Relaxed structures from a DFT study of Ag on Cu's site at the 1/2⟨110⟩ 60° dislocation in Cu (Fm-3m)

They can include metastable forms and reference structures, such as a clean host or a free molecule. Learned potentials proposed many of the starting structures, and made any amorphous part.

The defect in the dipole's cell (AgCu629), relaxed in PBEsol with the first 423 atoms held:
630
Lattice="38.3183 0 -0.6299 1.134 24.7042 0.6525 0 0 7.559" pbc="T T T"
Cu 37.302 9.267 -0.253
Cu 34.447 11.239 -0.177
Cu 31.819 0.883 -0.057
Cu 25.798 4.902 -0.086
Cu 21.376 4.965 -0.121
Cu 16.905 5.121 -0.135
Cu 22.924 6.986 -0.073
Cu 27.272 6.958 -0.053
Cu 31.613 7.018 -0.056
Cu 18.603 7.118 -0.092
Cu 35.933 7.139 -0.117
Cu 33.022 9.123 -0.106
Cu 30.176 11.139 -0.064
Cu 36.321 1.027 0.007
Cu 33.232 2.956 -0.027
Cu 37.722 3.107 0.033
Cu 30.205 4.933 -0.049
Cu 34.618 5.036 -0.019
Cu 24.434 9.028 -0.037
Cu 28.729 9.04 -0.048
Cu 20.152 9.137 -0.045
Cu 1.882 7.311 0.271
Cu 34.638 21.572 0.59
Cu 36.044 23.65 0.636
Cu 2.519 1.179 0.718
Cu 0.779 5.183 0.729
Cu 37.773 19.651 0.664
Cu 39.147 21.733 0.676
Cu 3.948 3.23 0.837
Cu 36.519 17.538 0.844
Cu 7.054 1.239 0.867
Cu 38.01 13.446 0.908
Cu 11.574 1.232 0.953
Cu 8.514 3.272 1.002
Cu 5.376 5.264 1.049
Cu 36.582 11.314 0.997
Cu 35.155 15.408 1.004
Cu 13.071 3.241 1.051
Cu 19.151 5.034 1.129
Cu 14.624 5.216 1.125
Cu 9.965 5.306 1.124
Cu 38.073 7.225 1.056
Cu 35.164 9.186 1.094
Cu 33.741 13.292 1.095
Cu 34.068 0.947 1.237
Cu 31.001 2.902 1.207
Cu 23.59 4.921 1.154
Cu 28.002 4.907 1.194
Cu 32.408 4.977 1.225
Cu 20.756 7.04 1.176
Cu 25.098 6.959 1.198
Cu 29.444 6.98 1.209
Cu 33.777 7.071 1.185
Cu 16.478 7.215 1.163
Cu 8.213 7.37 1.197
Cu 12.332 7.409 1.169
Cu 26.582 9.021 1.222
Cu 22.288 9.067 1.22
Cu 30.876 9.075 1.191
Cu 18.027 9.23 1.212
Cu 13.807 9.441 1.219
Cu 9.595 9.493 1.25
Cu 32.311 11.181 1.15
Cu 35.471 3.026 1.258
Cu 36.843 5.107 1.274
Cu 5.38 9.435 1.33
Cu 6.79 11.538 1.327
Cu 15.279 11.455 1.26
Cu 11.032 11.574 1.276
Cu 8.23 13.638 1.325
Cu 12.496 13.624 1.302
Cu 9.696 15.72 1.333
Cu 13.987 15.659 1.337
Cu 6.839 17.767 1.347
Cu 3.883 19.775 1.335
Cu 2.234 23.81 1.326
Cu 4.005 7.338 1.35
Cu 2.533 11.462 1.442
Cu 3.964 13.57 1.393
Cu 1.111 15.571 1.445
Cu 5.401 15.675 1.358
Cu 2.503 17.683 1.365
Cu 11.186 17.778 1.36
Cu 8.288 19.837 1.367
Cu 12.703 19.811 1.406
Cu 5.296 21.849 1.355
Cu 9.753 21.882 1.421
Cu 6.732 23.905 1.412
Cu 1.119 9.351 1.524
Cu 14.21 21.822 1.469
Cu 11.227 23.913 1.505
Cu 0.26 1.11 1.93
Cu 35.528 19.575 1.856
Cu 36.899 21.653 1.904
Cu 33.785 23.576 1.852
Cu 38.3 23.733 1.927
Cu 1.669 3.186 1.986
Cu 38.663 17.619 2.031
Cu 4.785 1.219 2.052
Cu 9.318 1.248 2.18
Cu 13.827 1.177 2.232
Cu 6.231 3.251 2.2
Cu 3.078 5.236 2.17
Cu 38.716 11.397 2.162
Cu 37.29 15.494 2.156
Cu 34.39 17.446 2.242
Cu 15.343 3.156 2.32
Cu 10.794 3.279 2.294
Cu 37.302 9.267 2.267
Cu 34.447 11.239 2.343
Cu 35.876 13.363 2.262
Cu 25.798 4.902 2.434
Cu 21.376 4.965 2.399
Cu 16.905 5.121 2.384
Cu 7.662 5.286 2.365
Cu 12.299 5.29 2.387
Cu 22.924 6.986 2.447
Cu 18.603 7.118 2.427
Cu 35.933 7.139 2.403
Cu 14.389 7.326 2.424
Cu 10.282 7.41 2.438
Cu 33.022 9.123 2.414
Cu 31.819 0.883 2.463
Cu 36.321 1.027 2.526
Cu 33.232 2.956 2.492
Cu 30.205 4.933 2.47
Cu 34.618 5.036 2.501
Cu 27.272 6.958 2.466
Cu 31.613 7.018 2.463
Cu 6.117 7.343 2.503
Cu 24.434 9.028 2.483
Cu 28.729 9.04 2.472
Cu 20.152 9.137 2.475
Cu 15.915 9.339 2.473
Cu 7.49 9.461 2.54
Cu 11.7 9.499 2.49
Cu 30.176 11.139 2.456
Cu 17.398 11.351 2.517
Cu 13.156 11.537 2.525
Cu 37.722 3.107 2.552
Cu 4.665 11.505 2.634
Cu 8.911 11.566 2.556
Cu 6.098 13.609 2.611
Cu 10.362 13.648 2.569
Cu 14.627 13.561 2.56
Cu 7.548 15.706 2.6
Cu 11.843 15.705 2.593
Cu 4.669 17.732 2.61
Cu 13.359 17.744 2.632
Cu 9.011 17.784 2.611
Cu 1.675 19.72 2.579
Cu 6.086 19.815 2.609
Cu 10.493 19.836 2.647
Cu 3.066 21.799 2.589
Cu 7.524 21.876 2.647
Cu 4.482 23.87 2.623
Cu 3.256 9.406 2.669
Cu 1.828 13.517 2.715
Cu 3.254 15.63 2.651
Cu 11.98 21.866 2.709
Cu 8.982 23.918 2.724
Cu 1.882 7.311 2.79
Cu 13.468 23.881 2.791
Cu 34.638 21.572 3.11
Cu 2.519 1.179 3.238
Cu 0.779 5.183 3.249
Cu 37.773 19.651 3.183
Cu 39.147 21.733 3.195
Cu 36.044 23.65 3.156
Cu 7.054 1.239 3.387
Cu 3.948 3.23 3.357
Cu 38.01 13.446 3.427
Cu 36.519 17.538 3.364
Cu 11.574 1.232 3.472
Cu 8.514 3.272 3.521
Cu 36.582 11.314 3.517
Cu 35.155 15.408 3.524
Cu 13.071 3.241 3.571
Cu 19.151 5.034 3.649
Cu 14.624 5.216 3.644
Cu 5.376 5.264 3.569
Cu 9.965 5.306 3.644
Cu 38.073 7.225 3.576
Cu 35.164 9.186 3.614
Cu 33.741 13.292 3.615
Cu 31.001 2.902 3.727
Cu 23.59 4.921 3.674
Cu 28.002 4.907 3.713
Cu 32.408 4.977 3.744
Cu 20.756 7.04 3.696
Cu 25.098 6.959 3.718
Cu 29.444 6.98 3.729
Cu 33.777 7.071 3.705
Cu 16.478 7.215 3.683
Cu 8.213 7.37 3.717
Cu 12.332 7.409 3.689
Cu 26.582 9.021 3.741
Cu 22.288 9.067 3.739
Cu 30.876 9.075 3.711
Cu 18.027 9.23 3.732
Cu 13.807 9.441 3.739
Cu 32.311 11.181 3.669
Cu 34.068 0.947 3.757
Cu 35.471 3.026 3.777
Cu 36.843 5.107 3.793
Cu 5.38 9.435 3.849
Cu 9.595 9.493 3.769
Cu 6.79 11.538 3.847
Cu 15.279 11.455 3.779
Cu 11.032 11.574 3.796
Cu 8.23 13.638 3.844
Cu 12.496 13.624 3.822
Cu 2.234 23.81 3.846
Cu 4.005 7.338 3.87
Cu 3.964 13.57 3.913
Cu 5.401 15.675 3.878
Cu 9.696 15.72 3.853
Cu 13.987 15.659 3.857
Cu 2.503 17.683 3.885
Cu 6.839 17.767 3.866
Cu 11.186 17.778 3.88
Cu 3.883 19.775 3.854
Cu 8.288 19.837 3.887
Cu 12.703 19.811 3.925
Cu 5.296 21.849 3.875
Cu 9.753 21.882 3.941
Cu 6.732 23.905 3.932
Cu 1.119 9.351 4.043
Cu 2.533 11.462 3.961
Cu 1.111 15.571 3.965
Cu 14.21 21.822 3.989
Cu 11.227 23.913 4.024
Cu 0.26 1.11 4.449
Cu 35.528 19.575 4.376
Cu 36.899 21.653 4.424
Cu 33.785 23.576 4.372
Cu 38.3 23.733 4.447
Cu 1.669 3.186 4.505
Cu 38.663 17.619 4.55
Cu 4.785 1.219 4.571
Cu 9.318 1.248 4.7
Cu 6.231 3.251 4.719
Cu 3.078 5.236 4.69
Cu 38.716 11.397 4.681
Cu 37.29 15.494 4.676
Cu 13.827 1.177 4.751
Cu 15.343 3.156 4.84
Cu 10.794 3.279 4.814
Cu 37.302 9.267 4.786
Cu 35.876 13.363 4.781
Cu 34.39 17.446 4.762
Cu 21.376 4.965 4.919
Cu 16.905 5.121 4.904
Cu 7.662 5.286 4.885
Cu 12.299 5.29 4.907
Cu 18.603 7.118 4.947
Cu 35.933 7.139 4.922
Cu 14.389 7.326 4.943
Cu 33.022 9.123 4.934
Cu 34.447 11.239 4.862
Cu 31.819 0.883 4.982
Cu 36.321 1.027 5.046
Cu 33.232 2.956 5.012
Cu 25.798 4.902 4.953
Cu 30.205 4.933 4.99
Cu 34.618 5.036 5.02
Cu 22.924 6.986 4.966
Cu 27.272 6.958 4.986
Cu 31.613 7.018 4.983
Cu 6.117 7.343 5.022
Cu 10.282 7.41 4.958
Cu 24.434 9.028 5.003
Cu 28.729 9.04 4.992
Cu 20.152 9.137 4.994
Cu 15.915 9.339 4.992
Cu 11.7 9.499 5.01
Cu 30.176 11.139 4.975
Cu 17.398 11.351 5.037
Cu 13.156 11.537 5.045
Cu 37.722 3.107 5.072
Cu 7.49 9.461 5.06
Cu 8.911 11.566 5.076
Cu 6.098 13.609 5.131
Cu 10.362 13.648 5.089
Cu 14.627 13.561 5.08
Cu 7.548 15.706 5.12
Cu 11.843 15.705 5.113
Cu 4.669 17.732 5.129
Cu 9.011 17.784 5.13
Cu 1.675 19.72 5.099
Cu 6.086 19.815 5.129
Cu 3.066 21.799 5.109
Cu 4.482 23.87 5.142
Cu 3.256 9.406 5.188
Cu 4.665 11.505 5.153
Cu 1.828 13.517 5.234
Cu 3.254 15.63 5.17
Cu 13.359 17.744 5.151
Cu 10.493 19.836 5.167
Cu 7.524 21.876 5.167
Cu 11.98 21.866 5.229
Cu 8.982 23.918 5.244
Cu 1.882 7.311 5.31
Cu 13.468 23.881 5.311
Cu 34.638 21.571 5.63
Cu 37.773 19.651 5.703
Cu 39.147 21.733 5.715
Cu 36.044 23.65 5.675
Cu 2.519 1.179 5.758
Cu 0.779 5.183 5.768
Cu 7.054 1.239 5.907
Cu 3.948 3.23 5.877
Cu 38.01 13.446 5.947
Cu 36.519 17.538 5.883
Cu 11.574 1.232 5.992
Cu 8.514 3.272 6.041
Cu 36.582 11.314 6.036
Cu 35.155 15.408 6.043
Cu 13.071 3.241 6.09
Cu 5.376 5.264 6.088
Cu 38.073 7.225 6.096
Cu 35.164 9.186 6.133
Cu 33.741 13.292 6.134
Cu 31.001 2.902 6.247
Cu 23.59 4.921 6.194
Cu 28.002 4.907 6.233
Cu 19.151 5.034 6.168
Cu 14.624 5.216 6.164
Cu 9.965 5.306 6.164
Cu 20.756 7.04 6.215
Cu 25.098 6.959 6.237
Cu 29.444 6.98 6.249
Cu 33.777 7.071 6.224
Cu 16.478 7.215 6.202
Cu 8.213 7.37 6.236
Cu 12.332 7.409 6.209
Cu 30.876 9.075 6.231
Cu 32.311 11.181 6.189
Cu 34.068 0.947 6.277
Cu 35.471 3.026 6.297
Cu 32.408 4.977 6.264
Cu 36.843 5.107 6.313
Cu 26.582 9.021 6.261
Cu 22.288 9.067 6.259
Cu 18.027 9.23 6.251
Cu 13.807 9.441 6.258
Cu 9.595 9.493 6.289
Cu 15.279 11.455 6.299
Cu 11.032 11.574 6.316
Cu 12.496 13.624 6.342
Cu 4.005 7.338 6.389
Cu 5.38 9.435 6.369
Cu 6.79 11.538 6.367
Cu 3.964 13.57 6.433
Cu 8.23 13.638 6.364
Cu 5.401 15.675 6.397
Cu 9.696 15.72 6.373
Cu 13.987 15.659 6.377
Cu 2.503 17.683 6.404
Cu 6.839 17.767 6.386
Cu 11.186 17.778 6.4
Cu 3.883 19.775 6.374
Cu 8.288 19.837 6.406
Cu 12.703 19.811 6.445
Cu 5.296 21.849 6.395
Cu 2.234 23.81 6.365
Cu 2.533 11.462 6.481
Cu 1.111 15.571 6.484
Cu 14.21 21.822 6.509
Cu 9.753 21.882 6.461
Cu 6.732 23.905 6.452
Cu 11.227 23.913 6.544
Cu 1.119 9.351 6.563
Cu 35.528 19.575 6.895
Cu 36.899 21.653 6.944
Cu 33.785 23.576 6.892
Cu 0.26 1.11 6.969
Cu 1.669 3.186 7.025
Cu 38.3 23.733 6.966
Cu 4.785 1.219 7.091
Cu 38.663 17.619 7.07
Cu 9.318 1.248 7.22
Cu 6.231 3.251 7.239
Cu 3.078 5.236 7.209
Cu 38.716 11.397 7.201
Cu 37.29 15.494 7.196
Cu 13.827 1.177 7.271
Cu 10.794 3.279 7.334
Cu 35.876 13.363 7.301
Cu 34.39 17.446 7.281
Cu 15.343 3.156 7.359
Cu 7.662 5.286 7.405
Cu 12.299 5.29 7.426
Cu 6.117 7.343 7.542
Cu 14.389 7.326 7.463
Cu 10.282 7.41 7.478
Cu 15.915 9.339 7.512
Cu 11.7 9.499 7.53
Cu 7.49 9.461 7.58
Cu 17.398 11.351 7.556
Cu 13.156 11.537 7.565
Cu 8.911 11.566 7.595
Cu 10.362 13.648 7.61
Cu 14.627 13.561 7.599
Cu 7.548 15.706 7.64
Cu 11.843 15.705 7.633
Cu 4.669 17.732 7.649
Cu 1.675 19.72 7.619
Cu 6.086 19.815 7.648
Cu 3.066 21.799 7.628
Cu 3.256 9.406 7.708
Cu 4.665 11.505 7.673
Cu 6.098 13.609 7.651
Cu 3.254 15.63 7.69
Cu 13.359 17.744 7.671
Cu 9.011 17.784 7.651
Cu 10.493 19.836 7.686
Cu 7.524 21.876 7.688
Cu 11.98 21.866 7.75
Cu 4.482 23.87 7.662
Cu 1.828 13.517 7.754
Cu 8.982 23.918 7.763
Cu 13.468 23.881 7.83
Cu 18.335 0.997 -0.262
Cu 27.326 0.832 -0.153
Cu 22.832 0.854 -0.226
Cu 19.85 2.974 -0.183
Cu 24.317 2.87 -0.145
Cu 28.774 2.872 -0.082
Cu 31.609 13.243 -0.092
Cu 25.914 11.084 -0.016
Cu 21.643 11.157 -0.005
Cu 23.114 13.175 0.028
Cu 27.362 13.178 -0.006
Cu 28.781 15.285 0.005
Cu 30.159 17.397 0.031
Cu 24.575 15.2 0.061
Cu 25.982 17.331 0.11
Cu 21.881 17.392 0.131
Ag 24.027 19.428 0.167
Cu 28.68 19.462 0.203
Cu 25.567 21.508 0.278
Cu 22.467 23.562 0.331
Cu 33.244 19.515 0.439
Cu 30.092 21.499 0.384
Cu 27.005 23.513 0.394
Cu 31.527 23.532 0.527
Cu 20.585 0.914 1.012
Cu 16.081 1.092 0.986
Cu 25.075 0.827 1.064
Cu 22.088 2.907 1.093
Cu 26.545 2.859 1.145
Cu 17.602 3.061 1.067
Cu 29.572 0.845 1.159
Cu 28.045 11.107 1.226
Cu 29.483 13.209 1.219
Cu 30.893 15.309 1.21
Cu 32.269 17.402 1.165
Cu 23.778 11.099 1.253
Cu 19.517 11.246 1.256
Cu 25.244 13.145 1.276
Cu 20.988 13.258 1.295
Cu 16.752 13.47 1.3
Cu 22.455 15.258 1.334
Cu 26.676 15.251 1.3
Cu 18.243 15.488 1.344
Cu 28.059 17.378 1.347
Cu 23.931 17.226 1.405
Cu 19.793 17.505 1.393
Cu 15.523 17.683 1.383
Cu 26.419 19.444 1.446
Cu 21.616 19.513 1.447
Cu 17.133 19.688 1.43
Cu 30.947 19.482 1.536
Cu 23.208 21.519 1.537
Cu 18.688 21.666 1.493
Cu 15.71 23.817 1.549
Cu 27.816 21.486 1.577
Cu 24.73 23.507 1.617
Cu 20.212 23.637 1.575
Cu 29.261 23.513 1.712
Cu 32.366 21.518 1.753
Cu 22.831 0.849 2.294
Cu 18.334 0.998 2.256
Cu 19.85 2.975 2.336
Cu 27.318 0.822 2.367
Cu 24.317 2.868 2.375
Cu 28.772 2.868 2.438
Cu 31.609 13.243 2.428
Cu 33.02 15.343 2.381
Cu 25.914 11.084 2.504
Cu 21.643 11.158 2.515
Cu 23.115 13.175 2.549
Cu 27.363 13.178 2.513
Cu 28.781 15.286 2.524
Cu 18.871 13.366 2.558
Cu 24.578 15.196 2.587
Cu 20.353 15.38 2.602
Cu 16.121 15.583 2.602
Cu 25.983 17.338 2.629
Cu 30.157 17.398 2.551
Cu 21.876 17.396 2.651
Cu 17.671 17.602 2.65
Cu 23.998 19.419 2.732
Cu 28.668 19.462 2.725
Cu 19.37 19.602 2.697
Cu 14.913 19.76 2.681
Cu 16.442 21.753 2.743
Cu 25.503 21.448 2.79
Cu 20.941 21.574 2.764
Cu 17.958 23.731 2.822
Cu 30.084 21.496 2.905
Cu 26.982 23.489 2.913
Cu 22.466 23.558 2.854
Cu 33.244 19.514 2.958
Cu 31.523 23.53 3.047
Cu 20.583 0.917 3.53
Cu 16.081 1.092 3.506
Cu 25.071 0.819 3.583
Cu 22.087 2.908 3.611
Cu 17.602 3.061 3.587
Cu 29.568 0.841 3.678
Cu 26.543 2.856 3.664
Cu 28.045 11.107 3.746
Cu 29.483 13.209 3.739
Cu 30.893 15.309 3.729
Cu 32.269 17.401 3.684
Cu 23.778 11.099 3.772
Cu 19.517 11.247 3.776
Cu 25.246 13.144 3.797
Cu 20.99 13.262 3.815
Cu 16.752 13.47 3.82
Cu 26.679 15.251 3.818
Cu 22.46 15.271 3.853
Cu 18.243 15.488 3.864
Cu 23.933 17.279 3.9
Cu 28.057 17.379 3.868
Cu 19.792 17.505 3.913
Cu 15.523 17.683 3.902
Cu 17.133 19.688 3.95
Cu 26.359 19.434 3.953
Cu 21.657 19.511 3.954
Cu 23.219 21.486 4.033
Cu 18.684 21.667 4.012
Cu 30.947 19.481 4.054
Cu 27.791 21.469 4.095
Cu 24.723 23.493 4.136
Cu 20.208 23.641 4.093
Cu 15.71 23.817 4.069
Cu 29.248 23.503 4.231
Cu 32.367 21.518 4.272
Cu 22.831 0.853 4.811
Cu 18.335 0.998 4.777
Cu 27.317 0.821 4.886
Cu 24.317 2.869 4.893
Cu 19.85 2.974 4.856
Cu 31.609 13.243 4.947
Cu 33.02 15.343 4.901
Cu 28.772 2.868 4.957
Cu 25.915 11.083 5.024
Cu 21.644 11.158 5.034
Cu 27.363 13.178 5.033
Cu 28.781 15.286 5.044
Cu 23.115 13.178 5.067
Cu 18.871 13.366 5.078
Cu 24.577 15.202 5.096
Cu 20.353 15.379 5.121
Cu 16.121 15.583 5.122
Cu 25.984 17.335 5.15
Cu 30.158 17.397 5.07
Cu 21.876 17.396 5.17
Cu 17.671 17.602 5.17
Cu 24.005 19.41 5.163
Cu 28.674 19.46 5.237
Cu 19.372 19.602 5.211
Cu 14.913 19.76 5.2
Cu 25.499 21.443 5.319
Cu 20.941 21.577 5.275
Cu 16.442 21.753 5.263
Cu 17.958 23.731 5.342
Cu 30.088 21.496 5.422
Cu 26.979 23.486 5.433
Cu 22.462 23.568 5.363
Cu 33.244 19.514 5.478
Cu 31.525 23.53 5.566
Cu 16.081 1.091 6.025
Cu 25.074 0.828 6.102
Cu 20.585 0.916 6.051
Cu 22.088 2.908 6.131
Cu 17.602 3.06 6.106
Cu 29.572 0.845 6.197
Cu 26.545 2.859 6.183
Cu 30.893 15.309 6.249
Cu 32.269 17.401 6.203
Cu 23.778 11.1 6.291
Cu 28.045 11.107 6.265
Cu 19.517 11.246 6.295
Cu 25.244 13.146 6.315
Cu 29.483 13.209 6.259
Cu 20.988 13.258 6.334
Cu 16.752 13.47 6.339
Cu 26.676 15.251 6.338
Cu 22.455 15.26 6.372
Cu 18.243 15.488 6.384
Cu 23.933 17.235 6.394
Cu 28.06 17.376 6.388
Cu 19.793 17.505 6.433
Cu 15.523 17.683 6.422
Cu 26.425 19.437 6.46
Cu 21.617 19.513 6.461
Cu 17.134 19.688 6.469
Cu 23.199 21.535 6.526
Cu 18.688 21.666 6.532
Cu 30.949 19.482 6.574
Cu 27.819 21.482 6.612
Cu 20.212 23.638 6.615
Cu 15.71 23.817 6.589
Cu 24.726 23.51 6.653
Cu 29.261 23.511 6.75
Cu 32.367 21.518 6.791
Cu 33.02 15.343 7.42
Cu 18.871 13.366 7.598
Cu 20.353 15.379 7.641
Cu 16.121 15.583 7.641
Cu 17.671 17.602 7.689
Cu 19.368 19.602 7.734
Cu 14.913 19.76 7.72
Cu 20.948 21.574 7.8
Cu 16.443 21.753 7.783
Cu 17.959 23.731 7.862
